Relaxed surfaces of TiInGa6Ni8 (P4/mmm)

Miller indices refer to the conventional cell with roughly a = 5.8 Å, c = 5.8 Å. A slab's termination, or an adsorbate's site, needn't be the most stable one. Unless it was free, the lattice is the bulk crystal's, which may come from another functional.

A (101) slab (12 Ga, 2 In, 16 Ni and 2 Ti atoms), relaxed in RPBE with the first 16 atoms held:
32
Lattice="5.9778 0 0 0 8.4566 0 0 0 21.1272" pbc="T T F"
Ni 1.446 6.34 9.396
Ni 4.532 6.34 9.396
Ti 0 0.005 9.472
Ga 2.989 0.005 9.472
Ni 1.446 2.128 9.549
Ni 4.532 2.128 9.549
Ga 0 4.234 9.472
Ga 2.989 4.234 9.472
Ni 1.446 0.083 11.595
Ni 4.532 0.083 11.595
Ga 0 2.121 11.587
Ga 2.989 2.121 11.587
Ni 1.446 4.159 11.578
Ni 4.532 4.159 11.578
Ga 0 6.349 11.587
In 2.989 6.349 11.587
In 2.989 2.123 6.884
Ga 2.989 6.351 7.247
Ga 0 6.368 7.255
Ga 0 2.095 7.389
Ni 1.452 4.29 7.524
Ni 4.526 4.29 7.524
Ni 1.48 8.405 7.497
Ni 4.498 8.405 7.497
Ni 1.514 2.113 13.551
Ni 4.463 2.113 13.551
Ti 0 4.24 13.681
Ni 1.38 6.404 13.651
Ni 4.598 6.404 13.651
Ga 2.989 4.242 13.848
Ga 2.989 0.019 13.89
Ga 0 0.066 13.893

A (101) slab (12 Ga, 2 In, 16 Ni and 2 Ti atoms), relaxed in RPBE with the first 16 atoms held:
32
Lattice="5.9778 0 0 0 8.4566 0 0 0 21.1272" pbc="T T F"
In 2.989 2.123 5.634
Ga 0 6.368 6.005
Ga 2.989 6.351 5.997
Ga 0 2.095 6.139
Ni 1.48 8.405 6.247
Ni 4.498 8.405 6.247
Ni 1.452 4.29 6.274
Ni 4.526 4.29 6.274
Ni 1.446 6.34 8.146
Ni 4.532 6.34 8.146
Ti 0 0.005 8.222
Ga 2.989 0.005 8.222
Ga 0 4.234 8.222
Ga 2.989 4.234 8.222
Ni 1.446 2.128 8.299
Ni 4.532 2.128 8.299
Ni 1.529 0.061 10.286
Ni 4.449 0.061 10.286
Ga 2.989 2.171 10.292
In 2.989 6.267 10.343
Ga 0 6.405 10.306
Ga 0 2.024 10.371
Ni 1.35 4.135 10.366
Ni 4.628 4.135 10.366
Ni 1.554 2.056 12.292
Ni 4.424 2.056 12.292
Ni 1.366 6.359 12.388
Ni 4.611 6.359 12.388
Ti 0 4.192 12.455
Ga 0 0.028 12.626
Ga 2.989 4.199 12.598
Ga 2.989 8.416 12.626

A (101) slab (12 Ga, 2 In, 16 Ni and 2 Ti atoms), relaxed in RPBE with the first 16 atoms held:
32
Lattice="5.9778 0 0 0 8.4566 0 0 0 21.1272" pbc="T T F"
Ga 2.989 0.019 5.987
Ga 0 0.066 5.984
Ga 2.989 4.242 6.029
Ti 0 4.24 6.196
Ni 1.38 6.404 6.226
Ni 4.598 6.404 6.226
Ni 1.514 2.113 6.326
Ni 4.463 2.113 6.326
Ni 1.446 0.083 8.282
Ni 4.532 0.083 8.282
Ga 0 2.121 8.291
Ga 2.989 2.121 8.291
Ni 1.446 4.159 8.299
Ni 4.532 4.159 8.299
Ga 0 6.349 8.291
In 2.989 6.349 8.291
Ni 1.521 2.123 10.324
Ni 4.457 2.123 10.324
Ti 0 0.006 10.409
Ga 2.989 0.022 10.407
Ga 0 4.212 10.351
Ni 1.43 6.33 10.432
Ni 4.548 6.33 10.432
Ga 2.989 4.217 10.454
Ni 1.408 4.292 12.343
Ni 4.57 4.292 12.343
Ni 1.482 8.412 12.376
Ni 4.496 8.412 12.376
Ga 0 2.099 12.459
Ga 2.989 6.345 12.592
Ga 0 6.38 12.602
In 2.989 2.139 13.014

A (101) slab with C added as an adsorbate (1 C, 12 Ga, 2 In, 16 Ni and 2 Ti atoms), relaxed in RPBE with the first 16 atoms held:
33
Lattice="5.9778 0 0 0 8.4566 0 0 0 21.1272" pbc="T T F"
In 2.989 2.123 5.634
Ga 0 6.368 6.005
Ga 2.989 6.351 5.997
Ga 0 2.095 6.139
Ni 1.48 8.405 6.247
Ni 4.498 8.405 6.247
Ni 1.452 4.29 6.274
Ni 4.526 4.29 6.274
Ni 1.446 6.34 8.146
Ni 4.532 6.34 8.146
Ti 0 0.005 8.222
Ga 2.989 0.005 8.222
Ga 0 4.234 8.222
Ga 2.989 4.234 8.222
Ni 1.446 2.128 8.299
Ni 4.532 2.128 8.299
Ga 2.989 2.189 10.232
Ni 1.506 0.07 10.311
Ni 4.472 0.07 10.311
In 2.989 6.295 10.313
Ga 0 6.407 10.293
Ga 0 2.047 10.406
Ni 1.342 4.185 10.389
Ni 4.636 4.185 10.389
Ni 1.769 1.997 12.321
Ni 4.209 1.997 12.321
Ni 1.38 6.297 12.374
Ni 4.598 6.297 12.374
Ti 0 4.015 12.547
Ga 2.989 4.229 12.58
Ga 2.989 8.28 12.638
Ga 0 8.366 12.678
C 0 1.991 12.89

A (110) slab (12 Ga, 2 In, 16 Ni and 2 Ti atoms), relaxed in RPBE with the first 16 atoms held:
32
Lattice="5.9817 0 0 0 8.4539 0 0 0 21.1086" pbc="T T F"
In 0 0 9.532
Ga 2.991 0 9.532
Ni 1.555 2.182 9.532
Ni 4.426 2.182 9.532
Ti 0 4.227 9.532
Ga 2.991 4.227 9.532
Ni 1.555 6.272 9.532
Ni 4.426 6.272 9.532
Ga 0 2.113 11.645
Ga 2.991 2.113 11.645
Ni 1.555 4.227 11.577
Ni 4.426 4.227 11.577
Ga 0 6.34 11.645
Ga 2.991 6.34 11.645
Ni 1.555 0 11.713
Ni 4.426 0 11.713
Ga 2.991 2.148 7.221
Ga 2.991 6.306 7.221
Ga 0 2.145 7.397
Ga 0 6.309 7.397
Ni 1.611 0 7.481
Ni 4.37 0 7.481
Ni 1.517 4.227 7.541
Ni 4.464 4.227 7.541
Ni 1.546 2.081 13.587
Ni 4.436 2.081 13.587
Ni 1.546 6.373 13.587
Ni 4.436 6.373 13.587
Ti 0 0 13.718
Ga 2.991 0 13.949
Ga 2.991 4.227 13.882
In 0 4.227 14.217

A (110) slab (12 Ga, 2 In, 16 Ni and 2 Ti atoms), relaxed in RPBE with the first 16 atoms held:
32
Lattice="5.9817 0 0 0 8.4539 0 0 0 21.1086" pbc="T T F"
Ga 2.991 2.148 5.971
Ga 2.991 6.306 5.971
Ga 0 2.145 6.147
Ga 0 6.309 6.147
Ni 1.611 0 6.231
Ni 4.37 0 6.231
Ni 1.517 4.227 6.291
Ni 4.464 4.227 6.291
In 0 0 8.282
Ga 2.991 0 8.282
Ni 1.555 2.182 8.282
Ni 4.426 2.182 8.282
Ti 0 4.227 8.282
Ga 2.991 4.227 8.282
Ni 1.555 6.272 8.282
Ni 4.426 6.272 8.282
Ga 2.991 2.083 10.318
Ni 1.551 4.227 10.338
Ni 4.431 4.227 10.338
Ga 2.991 6.37 10.318
Ga 0 2.185 10.401
Ga 0 6.269 10.401
Ni 1.514 0 10.533
Ni 4.468 0 10.533
Ni 1.585 2.091 12.31
Ni 4.397 2.091 12.31
Ni 1.585 6.363 12.31
Ni 4.397 6.363 12.31
Ti 0 0 12.487
Ga 2.991 4.227 12.619
Ga 2.991 0 12.708
In 0 4.227 12.969

A (110) slab (12 Ga, 2 In, 16 Ni and 2 Ti atoms), relaxed in RPBE with the first 16 atoms held:
32
Lattice="5.9817 0 0 0 8.4539 0 0 0 21.1086" pbc="T T F"
In 0 4.227 5.642
Ga 2.991 0 5.91
Ga 2.991 4.227 5.976
Ti 0 0 6.141
Ni 1.546 2.081 6.272
Ni 4.436 2.081 6.272
Ni 1.546 6.373 6.272
Ni 4.436 6.373 6.272
Ni 1.555 0 8.145
Ni 4.426 0 8.145
Ga 0 2.113 8.213
Ga 2.991 2.113 8.213
Ga 0 6.34 8.213
Ga 2.991 6.34 8.213
Ni 1.555 4.227 8.282
Ni 4.426 4.227 8.282
In 0 0 10.34
Ni 1.567 2.175 10.26
Ni 4.415 2.175 10.26
Ti 0 4.227 10.348
Ni 1.567 6.279 10.26
Ni 4.415 6.279 10.26
Ga 2.991 0 10.352
Ga 2.991 4.227 10.372
Ni 1.503 4.227 12.333
Ni 4.479 4.227 12.333
Ni 1.606 0 12.393
Ni 4.375 0 12.393
Ga 0 2.137 12.449
Ga 0 6.317 12.449
Ga 2.991 2.146 12.634
Ga 2.991 6.308 12.634

A (110) slab with C added as an adsorbate (1 C, 12 Ga, 2 In, 16 Ni and 2 Ti atoms), relaxed in RPBE with the first 16 atoms held:
33
Lattice="5.9817 0 0 0 8.4539 0 0 0 21.1086" pbc="T T F"
Ga 2.991 2.148 5.971
Ga 2.991 6.306 5.971
Ga 0 2.145 6.147
Ga 0 6.309 6.147
Ni 1.611 0 6.231
Ni 4.37 0 6.231
Ni 1.517 4.227 6.291
Ni 4.464 4.227 6.291
In 0 0 8.282
Ga 2.991 0 8.282
Ni 1.555 2.182 8.282
Ni 4.426 2.182 8.282
Ti 0 4.227 8.282
Ga 2.991 4.227 8.282
Ni 1.555 6.272 8.282
Ni 4.426 6.272 8.282
Ga 2.991 2.141 10.299
Ni 1.52 4.251 10.347
Ni 4.461 4.251 10.347
Ga 2.991 6.397 10.285
Ga 0 2.19 10.39
Ga 0 6.299 10.436
Ni 1.522 0.073 10.523
Ni 4.46 0.073 10.523
Ni 1.601 2.135 12.302
Ni 4.381 2.135 12.302
Ni 1.75 6.371 12.367
Ni 4.232 6.371 12.367
Ti 0 0.005 12.538
Ga 2.991 4.21 12.602
Ga 2.991 0.073 12.691
C 0 6.474 12.937
In 0 4.143 13.027

A (110) slab with C added as an adsorbate (1 C, 12 Ga, 2 In, 16 Ni and 2 Ti atoms), relaxed in RPBE with the first 16 atoms held:
33
Lattice="5.9817 0 0 0 8.4539 0 0 0 21.1086" pbc="T T F"
In 0 4.227 5.642
Ga 2.991 0 5.91
Ga 2.991 4.227 5.976
Ti 0 0 6.141
Ni 1.546 2.081 6.272
Ni 4.436 2.081 6.272
Ni 1.546 6.373 6.272
Ni 4.436 6.373 6.272
Ni 1.555 0 8.145
Ni 4.426 0 8.145
Ga 0 2.113 8.213
Ga 2.991 2.113 8.213
Ga 0 6.34 8.213
Ga 2.991 6.34 8.213
Ni 1.555 4.227 8.282
Ni 4.426 4.227 8.282
Ni 1.567 2.151 10.25
Ni 4.414 2.151 10.25
In 0 0.001 10.329
Ga 2.991 4.227 10.3
Ni 1.568 6.304 10.251
Ni 4.414 6.304 10.251
Ga 2.991 0 10.405
Ti 0 4.228 10.391
Ni 1.787 4.227 12.416
Ni 4.194 4.227 12.416
Ni 1.544 0 12.465
Ni 4.438 0 12.465
Ga 0 2.069 12.576
C 0 4.226 12.58
Ga 0 6.383 12.571
Ga 2.991 2.045 12.657
Ga 2.991 6.41 12.661
